Relaxed structures: Fm-3m Ir(110) on R-3c LaAlO3(10-14)

4 cells of Ir(110) on 1 of LaAlO3(10-14), with [1-10] along [1-210]; the film is strained by −1.3% and −1.4% in the plane and +1.1% along its normal. The learned potential PET-MAD placed the film on the substrate, for up to three pairs of terminations. DFT then relaxed up to 6 Å on each side of the interface, with the rest of the substrate held and the rest of the film rigid, and the same atoms of each slab alone.

The interface (Al14Ir36La14O42), relaxed in r2SCAN+rVV10:
106
Lattice="5.3496 0 0 0 7.5583 0 0 0 44.8" pbc="T T F"
O 1.676 3.75 7.039
O 3.669 7.53 7.041
O 0.037 1.844 8.013
La 2.666 1.843 7.989
La 2.683 5.625 7.989
O 5.315 5.625 8.011
Al 0.211 3.741 8.13
Al 5.137 7.52 8.131
O 3.907 3.704 9.14
O 1.441 7.483 9.145
O 4.159 0.001 9.641
O 1.188 3.781 9.639
La 0.007 1.851 10.744
O 2.598 1.855 10.717
Al 2.676 3.744 10.722
O 2.753 5.633 10.717
La 5.341 5.63 10.744
Al 2.672 7.523 10.723
O 4.128 3.674 11.936
O 1.222 7.453 11.937
O 3.88 0.045 12.204
O 1.469 3.824 12.204
O 0.15 1.861 13.398
La 2.675 1.861 13.398
Al 0 3.75 13.398
La 2.675 5.64 13.398
O 5.199 5.64 13.398
Al 0 7.53 13.398
O 3.937 3.647 14.658
O 1.413 7.427 14.658
O 4.087 0.081 14.808
O 1.262 3.861 14.808
La 0 1.868 16.068
O 2.524 1.868 16.068
Al 2.675 3.758 16.068
La 0 5.647 16.068
O 2.825 5.647 16.068
Al 2.675 7.537 16.068
O 4.087 3.655 17.328
O 1.262 7.434 17.328
O 3.937 0.089 17.478
O 1.413 3.868 17.478
O 0.15 1.875 18.737
La 2.675 1.875 18.737
Al 0 3.765 18.737
La 2.675 5.654 18.737
O 5.199 5.654 18.737
Al 0 7.544 18.737
O 3.885 3.69 19.942
O 1.463 7.469 19.942
O 4.126 0.063 20.214
O 1.223 3.842 20.214
La 0.006 1.889 21.393
O 2.592 1.885 21.434
Al 2.696 3.773 21.427
O 2.755 5.664 21.434
La 5.341 5.667 21.393
Al 2.651 7.552 21.426
O 4.191 3.735 22.526
O 1.155 7.514 22.526
O 3.816 0.037 23.005
O 1.529 3.817 23.005
O 0.046 1.891 24.003
Al 5.295 3.777 23.984
O 5.299 5.67 24.003
Al 0.05 7.556 23.983
La 2.661 1.892 24.188
La 2.684 5.671 24.188
O 3.835 3.761 25.058
O 1.507 7.541 25.059
Ir 1.328 0.032 27.028
Ir 4.024 0.031 27.022
Ir 1.309 3.81 27.021
Ir 4.004 3.812 27.028
Ir 2.667 1.92 28.287
Ir 5.341 1.919 28.318
Ir 2.666 5.699 28.288
Ir 5.341 5.697 28.318
Ir 1.334 0.03 29.666
Ir 4.003 0.031 29.734
Ir 1.328 3.81 29.735
Ir 3.998 3.809 29.666
Ir 2.666 1.92 31.065
Ir 5.341 1.92 31.064
Ir 2.666 5.699 31.065
Ir 5.341 5.699 31.064
Ir 1.328 0.031 32.447
Ir 4.003 0.031 32.447
Ir 1.328 3.81 32.447
Ir 4.003 3.81 32.447
Ir 2.666 1.92 33.774
Ir 5.341 1.92 33.774
Ir 2.666 5.699 33.774
Ir 5.341 5.699 33.774
Ir 1.329 0.03 35.163
Ir 4.004 0.03 35.163
Ir 1.329 3.809 35.163
Ir 4.004 3.809 35.163
Ir 2.669 1.919 36.566
Ir 5.344 1.919 36.566
Ir 2.669 5.699 36.566
Ir 5.344 5.699 36.566
Ir 1.333 0.029 37.791
Ir 4.008 0.029 37.791
Ir 1.333 3.808 37.791
Ir 4.008 3.808 37.791

The strained slab of Fm-3m Ir(110) alone (Ir36), relaxed in r2SCAN+rVV10:
36
Lattice="5.3496 0 0 0 7.5583 0 0 0 24" pbc="T T F"
Ir 1.323 0.035 6.648
Ir 3.998 0.035 6.647
Ir 1.323 3.814 6.648
Ir 3.998 3.814 6.648
Ir 2.66 1.924 7.879
Ir 5.335 1.924 7.879
Ir 2.66 5.703 7.879
Ir 5.335 5.703 7.879
Ir 1.322 0.035 9.291
Ir 3.997 0.035 9.291
Ir 1.322 3.814 9.291
Ir 3.997 3.814 9.291
Ir 2.659 1.925 10.647
Ir 5.333 1.925 10.647
Ir 2.658 5.704 10.646
Ir 5.333 5.704 10.647
Ir 1.32 0.035 12.009
Ir 3.995 0.035 12.009
Ir 1.32 3.814 12.009
Ir 3.995 3.814 12.009
Ir 2.658 1.924 13.335
Ir 5.333 1.924 13.335
Ir 2.658 5.704 13.335
Ir 5.333 5.704 13.335
Ir 1.321 0.034 14.725
Ir 3.996 0.034 14.725
Ir 1.321 3.814 14.725
Ir 3.996 3.814 14.725
Ir 2.661 1.924 16.128
Ir 5.336 1.924 16.128
Ir 2.661 5.703 16.128
Ir 5.336 5.703 16.128
Ir 1.325 0.034 17.353
Ir 4 0.034 17.353
Ir 1.325 3.813 17.353
Ir 4 3.813 17.353

The interface (Al14Ir36La14O42), relaxed in r2SCAN+rVV10:
106
Lattice="5.3496 0 0 0 7.5583 0 0 0 44.8" pbc="T T F"
O 4.331 3.742 7.043
O 4.316 7.544 7.087
O 2.484 1.871 7.951
La 5.292 1.87 8.044
O 2.603 5.635 8.011
La 5.268 5.641 8.009
Al 2.841 3.738 8.134
Al 2.821 7.549 8.156
O 1.249 7.492 9.233
O 1.307 3.794 9.309
O 3.873 0.053 9.627
O 3.935 3.668 9.56
La 2.647 5.626 10.748
O 5.26 5.645 10.73
Al 0.007 7.535 10.749
O 0.126 1.863 10.769
La 2.646 1.879 10.794
Al 5.344 3.751 10.75
O 1.434 7.44 11.991
O 4.011 3.67 12.104
O 1.331 3.849 12.094
O 4.123 0.06 12.212
La 0 1.868 13.425
O 2.524 1.868 13.425
Al 2.675 3.758 13.425
La 0 5.647 13.425
O 2.825 5.647 13.425
Al 2.675 7.537 13.425
O 4.087 3.655 14.685
O 1.262 7.434 14.685
O 3.937 0.089 14.835
O 1.413 3.868 14.835
O 0.15 1.875 16.095
La 2.675 1.875 16.095
Al 0 3.765 16.095
La 2.675 5.654 16.095
O 5.199 5.654 16.095
Al 0 7.544 16.095
O 3.937 3.662 17.354
O 1.413 7.441 17.354
O 4.087 0.096 17.505
O 1.262 3.875 17.505
La 0 1.882 18.764
O 2.524 1.882 18.764
Al 2.675 3.772 18.764
La 0 5.662 18.764
O 2.825 5.662 18.764
Al 2.675 7.551 18.764
O 4.117 3.674 19.988
O 4.008 0.097 20.093
O 1.33 7.462 20.113
O 1.434 3.867 20.215
La 2.668 1.878 21.397
Al 5.335 3.785 21.449
O 5.236 5.664 21.438
Al 5.32 7.547 21.45
O 0.136 1.888 21.465
La 2.67 5.68 21.453
O 3.848 3.698 22.582
O 3.908 0.082 22.652
O 1.23 7.474 22.915
O 1.175 3.861 22.978
Al 2.731 0.005 24.04
Al 2.724 3.773 24.024
La 0.039 1.883 24.134
O 2.495 1.889 24.073
O 2.672 5.667 24.08
La 0.048 5.675 24.282
O 4.216 0.047 25.097
O 4.222 3.735 25.065
Ir 1.579 3.767 27.007
Ir 4.256 3.766 27.046
Ir 1.576 7.524 26.998
Ir 4.254 7.522 27.062
Ir 0.268 1.865 28.287
Ir 2.907 1.867 28.33
Ir 0.268 5.646 28.303
Ir 2.907 5.647 28.336
Ir 1.589 3.753 29.734
Ir 4.263 3.753 29.683
Ir 1.589 7.538 29.732
Ir 4.263 7.539 29.692
Ir 0.241 1.867 31.075
Ir 2.932 1.867 31.077
Ir 0.241 5.645 31.073
Ir 2.933 5.645 31.076
Ir 1.588 3.756 32.458
Ir 4.263 3.756 32.458
Ir 1.588 7.535 32.458
Ir 4.263 7.535 32.458
Ir 0.251 1.866 33.784
Ir 2.926 1.866 33.784
Ir 0.251 5.645 33.784
Ir 2.926 5.645 33.784
Ir 1.589 3.755 35.174
Ir 4.264 3.755 35.174
Ir 1.589 7.535 35.174
Ir 4.264 7.535 35.174
Ir 0.254 1.866 36.577
Ir 2.929 1.866 36.577
Ir 0.254 5.645 36.577
Ir 2.929 5.645 36.577
Ir 1.593 3.755 37.801
Ir 4.268 3.755 37.801
Ir 1.593 7.534 37.801
Ir 4.268 7.534 37.801

The interface (Al14Ir36La14O42), relaxed in r2SCAN+rVV10:
106
Lattice="5.3496 0 0 0 7.5583 0 0 0 44.8" pbc="T T F"
O 3.652 3.746 7.032
O 1.693 7.523 7.029
O 0.055 1.879 7.992
La 2.665 1.887 7.996
La 2.684 5.663 7.996
O 5.296 5.656 7.994
Al 5.129 3.759 8.116
Al 0.22 7.539 8.116
O 3.93 0.034 9.174
O 1.417 3.813 9.179
O 4.14 3.696 9.606
O 1.208 7.476 9.605
La 0.002 1.863 10.744
O 2.571 1.865 10.723
Al 2.689 3.753 10.728
O 2.78 5.645 10.721
La 5.347 5.641 10.745
Al 2.66 7.532 10.727
O 4.055 0.058 12.018
O 1.296 3.838 12.02
O 3.959 3.661 12.128
O 1.392 7.439 12.129
O 0.15 1.861 13.403
La 2.675 1.861 13.403
Al 0 3.75 13.403
La 2.675 5.64 13.403
O 5.199 5.64 13.403
Al 0 7.53 13.403
O 3.937 3.647 14.663
O 1.413 7.427 14.663
O 4.087 0.081 14.813
O 1.262 3.861 14.813
La 0 1.868 16.073
O 2.524 1.868 16.073
Al 2.675 3.758 16.073
La 0 5.647 16.073
O 2.825 5.647 16.073
Al 2.675 7.537 16.073
O 4.087 3.655 17.332
O 1.262 7.434 17.332
O 3.937 0.089 17.483
O 1.413 3.868 17.483
O 0.15 1.875 18.742
La 2.675 1.875 18.742
Al 0 3.765 18.742
La 2.675 5.654 18.742
O 5.199 5.654 18.742
Al 0 7.544 18.742
O 3.968 0.077 20.03
O 1.381 3.856 20.029
O 4.049 3.678 20.138
O 1.301 7.457 20.138
La 0.003 1.873 21.402
O 2.573 1.869 21.439
Al 2.634 3.762 21.431
O 2.776 5.649 21.439
La 5.346 5.652 21.402
Al 2.715 7.541 21.431
O 4.169 0.035 22.573
O 1.18 3.814 22.573
O 3.845 3.704 22.975
O 1.503 7.483 22.975
O 0.062 1.864 24.019
Al 0.056 3.758 24.005
O 5.286 5.643 24.019
Al 5.292 7.537 24.006
La 2.66 1.863 24.181
La 2.688 5.642 24.181
O 1.52 3.777 25.077
O 3.827 7.557 25.076
Ir 1.336 3.719 27.041
Ir 4.032 3.721 27.028
Ir 1.312 7.5 27.027
Ir 4.007 7.499 27.041
Ir 2.672 1.832 28.3
Ir 5.347 1.834 28.329
Ir 2.671 5.611 28.299
Ir 5.347 5.613 28.328
Ir 1.34 3.722 29.679
Ir 4.009 3.722 29.744
Ir 1.334 7.501 29.744
Ir 4.003 7.501 29.679
Ir 2.672 1.832 31.076
Ir 5.347 1.832 31.075
Ir 2.672 5.611 31.076
Ir 5.346 5.611 31.075
Ir 1.334 3.722 32.459
Ir 4.009 3.722 32.459
Ir 1.334 7.501 32.459
Ir 4.009 7.501 32.459
Ir 2.672 1.832 33.785
Ir 5.347 1.832 33.785
Ir 2.672 5.611 33.785
Ir 5.347 5.611 33.785
Ir 1.335 3.721 35.175
Ir 4.01 3.721 35.175
Ir 1.335 7.5 35.175
Ir 4.01 7.5 35.175
Ir 0.001 1.831 36.578
Ir 2.675 1.831 36.578
Ir 0.001 5.611 36.578
Ir 2.675 5.611 36.578
Ir 1.339 3.72 37.802
Ir 4.014 3.72 37.802
Ir 1.339 7.499 37.802
Ir 4.014 7.499 37.802
